Relaxed crystal structures

C5H3NI2 (Fmm2), relaxed in r2SCAN+D4:
{"group": "Fmm2", "cell": {"a": 6.766, "b": 17.146, "c": 6.175}, "sites": [["C", "4a", 0, 0, 0], ["C", "8c", 0, 0.0658, 0.3373], ["C", "8c", 0, 0.07, 0.113], ["H", "4a", 0, 0, 0.824], ["H", "8c", 0, 0.1254, 0.0295], ["N", "4a", 0, 0, 0.4484], ["I", "8c", 0, 0.17, 0.5209]]}

NH4IO3 (R3m), relaxed in r2SCAN+D4:
{"group": "R3m", "cell": {"a": 6.541, "c": 7.588}, "sites": [["I", "3a", 0, 0, 0], ["O", "9b", -0.1418, 0.1418, 0.1109], ["N", "3a", 0, 0, 0.5308], ["H", "3a", 0, 0, 0.3968], ["H", "9b", 0.0845, -0.0845, 0.5809]]}

(C2H3N)(CNI) (R3m), relaxed in r2SCAN+D4:
{"group": "R3m", "cell": {"a": 6.559, "c": 11.739}, "sites": [["I", "3a", 0, 0, 0], ["N", "3a", 0, 0, 0.2301], ["C", "3a", 0, 0, 0.3282], ["C", "3a", 0, 0, 0.4509], ["H", "9b", 0.0901, -0.0901, 0.4826], ["N", "3a", 0, 0, 0.7296], ["C", "3a", 0, 0, 0.8285]]}

(C3H3N3)2(I2) (P-1), relaxed in r2SCAN+D4:
{"group": "P-1", "cell": {"a": 4.449, "b": 6.179, "c": 11.194, "alpha": 98.83, "beta": 87.83, "gamma": 79.21}, "sites": [["I", "2i", 0.1461, 0.8521, 0.0696], ["N", "2i", 0.4506, 0.5894, 0.2268], ["C", "2i", 0.6218, 0.6858, 0.3054], ["C", "2i", 0.4427, 0.3771, 0.2322], ["H", "2i", 0.629, 0.8603, 0.3038], ["H", "2i", 0.3055, 0.2938, 0.1688], ["N", "2i", 0.7827, 0.583, 0.3857], ["N", "2i", 0.5898, 0.2596, 0.3098], ["C", "2i", 0.7576, 0.3708, 0.3835], ["H", "2i", 0.8865, 0.2828, 0.448]]}

(C3H3N3)2(I2) (P-1), relaxed in r2SCAN+D4:
{"group": "P-1", "cell": {"a": 5.721, "b": 6.395, "c": 10.759, "alpha": 86.47, "beta": 98.49, "gamma": 49.79}, "sites": [["I", "2i", 0.0282, 0.1476, 0.0774], ["N", "2i", 0.166, 0.5467, 0.2914], ["N", "2i", 0.6398, 0.7601, 0.382], ["C", "2i", 0.0489, 0.7506, 0.3565], ["H", "2i", 0.1746, 0.8239, 0.3724], ["C", "2i", 0.785, 0.8568, 0.4036], ["H", "2i", 0.6932, 0.0171, 0.4605], ["N", "2i", 0.0143, 0.4565, 0.2661], ["C", "2i", 0.7588, 0.5668, 0.3096], ["H", "2i", 0.6399, 0.4894, 0.2838]]}

(C3H3N3)2(I2) (P-1), relaxed in r2SCAN+D4:
{"group": "P-1", "cell": {"a": 7.52, "b": 8.219, "c": 8.34, "alpha": 77.27, "beta": 97.74, "gamma": 42.19}, "sites": [["I", "2i", -0.0102, 0.1707, -0.0922], ["N", "2i", -0.0217, 0.5266, 0.2631], ["N", "2i", 0.7448, 0.6827, 0.2965], ["C", "2i", 0.1377, 0.6918, 0.5897], ["H", "2i", 0.1859, 0.779, 0.5289], ["C", "2i", 0.8573, 0.7276, 0.6973], ["H", "2i", 0.3295, 0.1541, 0.271], ["N", "2i", 0.0973, 0.1516, 0.3791], ["C", "2i", 0.683, 0.5776, 0.367], ["H", "2i", 0.489, 0.712, 0.3907]]}

(C2H3N3)2(I2) (P-1), relaxed in r2SCAN+D4:
{"group": "P-1", "cell": {"a": 4.333, "b": 4.44, "c": 13.512, "alpha": 80.92, "beta": 88.86, "gamma": 95.36}, "sites": [["I", "2i", 0.1222, 0.093, 0.0832], ["N", "2i", 0.3507, 0.2721, 0.2663], ["C", "2i", 0.5612, 0.5002, 0.284], ["N", "2i", 0.5772, 0.5288, 0.38], ["N", "2i", 0.3622, 0.3033, 0.4252], ["C", "2i", 0.2295, 0.1544, 0.356], ["H", "2i", 0.7035, 0.6473, 0.2257], ["H", "2i", 0.0507, -0.0344, 0.3723], ["H", "2i", 0.3234, 0.2845, 0.501]]}

(C2H3N3)2(I2) (P-1), relaxed in r2SCAN+D4:
{"group": "P-1", "cell": {"a": 7, "b": 5.251, "c": 8.735, "alpha": 90.22, "beta": 128.26, "gamma": 97.66}, "sites": [["I", "2i", -0.0812, 0.1067, 0.0903], ["N", "2i", -0.2441, 0.3083, 0.2839], ["C", "2i", -0.3478, 0.5206, 0.2581], ["N", "2i", -0.4168, 0.5452, 0.3672], ["N", "2i", -0.3524, 0.3364, 0.4678], ["C", "2i", -0.2512, 0.1963, 0.4165], ["H", "2i", -0.3717, 0.6592, 0.159], ["H", "2i", -0.1899, 0.0183, 0.4755], ["H", "2i", -0.389, 0.311, 0.5639]]}

C3H4N2I (P-1), relaxed in r2SCAN+D4:
{"group": "P-1", "cell": {"a": 7.439, "b": 5.381, "c": 9.518, "alpha": 102.12, "beta": 132.82, "gamma": 82.03}, "sites": [["I", "2i", -0.0553, 0.0745, 0.1166], ["N", "2i", -0.2046, 0.2609, 0.3133], ["C", "2i", -0.3432, 0.4757, 0.249], ["C", "2i", -0.496, 0.5022, 0.2838], ["N", "2i", -0.4457, 0.3001, 0.3727], ["C", "2i", -0.2721, 0.1575, 0.3854], ["H", "2i", -0.3255, 0.5954, 0.1813], ["H", "2i", -0.2018, -0.0154, 0.4473], ["H", "2i", -0.5434, 0.2524, 0.4015], ["H", "2i", -0.6378, 0.6369, 0.2485]]}

(C3H3N3)2(I2) (P-1), relaxed in r2SCAN:
{"group": "P-1", "cell": {"a": 7.711, "b": 8.266, "c": 8.575, "alpha": 76.79, "beta": 97.44, "gamma": 42.26}, "sites": [["I", "2i", -0.0031, 0.1634, -0.0932], ["N", "2i", -0.0352, 0.5398, 0.2662], ["N", "2i", 0.7373, 0.6924, 0.2985], ["C", "2i", 0.1481, 0.6814, 0.5959], ["H", "2i", 0.1945, 0.7702, 0.5385], ["C", "2i", 0.8752, 0.7123, 0.6979], ["H", "2i", 0.3067, 0.1725, 0.2713], ["N", "2i", 0.081, 0.1654, 0.3737], ["C", "2i", 0.677, 0.586, 0.3645], ["H", "2i", 0.4871, 0.7177, 0.3868]]}

(C3H3N3)2(I2) (P-1), relaxed in r2SCAN+D4:
{"group": "P-1", "cell": {"a": 5.868, "b": 6.091, "c": 8.794, "alpha": 104.9, "beta": 90.98, "gamma": 78.6}, "sites": [["I", "2i", 0.1436, 0.8682, 0.0839], ["N", "2i", 0.4501, 0.6129, 0.2486], ["C", "2i", 0.6475, 0.6807, 0.2966], ["C", "2i", 0.4287, 0.408, 0.2674], ["H", "2i", 0.6686, 0.8477, 0.2827], ["H", "2i", 0.2709, 0.347, 0.2274], ["N", "2i", 0.8172, 0.5596, 0.3615], ["N", "2i", 0.5855, 0.2744, 0.3328], ["C", "2i", 0.7756, 0.3593, 0.3777], ["H", "2i", 0.9079, 0.2589, 0.4339]]}

(C3H3N3)2(I2) (C2/m), relaxed in r2SCAN+D4:
{"group": "C2/m", "cell": {"a": 7.63, "b": 9.12, "c": 8.674, "beta": 97.83}, "sites": [["I", "4i", 0.8558, 0, 0.0812], ["N", "4i", 0.5646, 0, 0.2408], ["C", "8j", 0.4856, 0.1236, 0.2748], ["H", "8j", 0.5466, 0.2258, 0.2469], ["N", "8j", 0.3393, 0.1301, 0.3421], ["C", "4i", 0.2738, 0, 0.3742], ["H", "4i", 0.1563, 0, 0.4321]]}
